Relaxed point defects in MgZnS2 (Pna21)

Each is one defect in a periodic cell, named by the atoms that it adds and removes. Nearby atoms may have rearranged, and its site needn't be the most stable one. Unless it was free, the lattice is the bulk crystal's, which may come from another functional.

One Zn vacancy (Mg16S32Zn15, net moment 2 μB), relaxed in r2SCAN:
63
Lattice="-6.7754 -7.8414 6.3622 0 -15.6828 12.7244 13.5507 15.6828 0" pbc="T T T"
S 10.779 10.733 2.444
S 4.015 2.875 2.457
Mg -0.602 -0.977 3.175
Zn 2.846 0.981 3.184
Mg 6.191 6.877 3.185
Zn 9.621 8.836 3.192
S -0.502 -4.854 5.536
S 2.877 0.934 5.529
S 6.284 2.987 5.539
S 9.67 8.765 5.532
S 2.753 -2.873 5.632
S -0.623 -1.04 5.634
S 9.55 4.959 5.633
S 6.169 6.815 5.64
Mg 3.982 2.961 6.349
Mg 0.6 -6.877 6.357
Mg -2.804 -4.889 6.367
Zn 0.533 -2.941 6.378
Zn 3.926 -0.983 6.376
Mg 7.373 0.94 6.368
Zn 7.325 4.908 6.378
Zn 10.721 6.855 6.366
S -2.875 -8.77 8.709
S 0.5 -2.997 8.721
S 3.871 -0.924 8.717
S 7.279 4.848 8.717
S 0.614 -6.822 8.816
S 4.001 -4.963 8.816
S 7.401 1.046 8.821
S 10.785 2.894 8.809
Mg -3.977 -10.787 9.54
Mg 2.797 -2.956 9.541
Mg 6.184 -0.973 9.493
Mg -0.586 -8.834 9.571
Zn 2.843 -6.864 9.551
Zn -0.537 -4.919 9.559
Zn 9.628 0.995 9.562
Zn 6.228 2.936 9.556
S -0.494 -12.686 11.867
S 2.892 -6.912 11.895
S 6.279 -4.84 11.88
S 9.681 0.951 11.904
S 2.807 -10.729 12.007
S -0.664 -8.86 12.011
S 9.554 -2.875 11.961
S 6.167 -1.035 11.966
Mg 0.604 -14.684 12.725
Mg -2.766 -12.688 12.727
Zn 3.911 -8.842 12.738
Mg 7.356 -6.87 12.718
Mg 3.98 -4.888 12.714
Zn 7.332 -2.924 12.714
Zn 10.71 -0.981 12.726
S 7.281 -2.996 15.05
S -2.895 -16.622 15.071
S 0.494 -10.844 15.077
S 3.902 -8.752 15.08
S 0.615 -14.659 15.181
S 7.394 -6.799 15.171
Mg 2.795 -10.79 15.849
Mg -3.993 -18.64 15.935
Zn -0.535 -12.739 15.887
Zn 6.24 -4.894 15.925
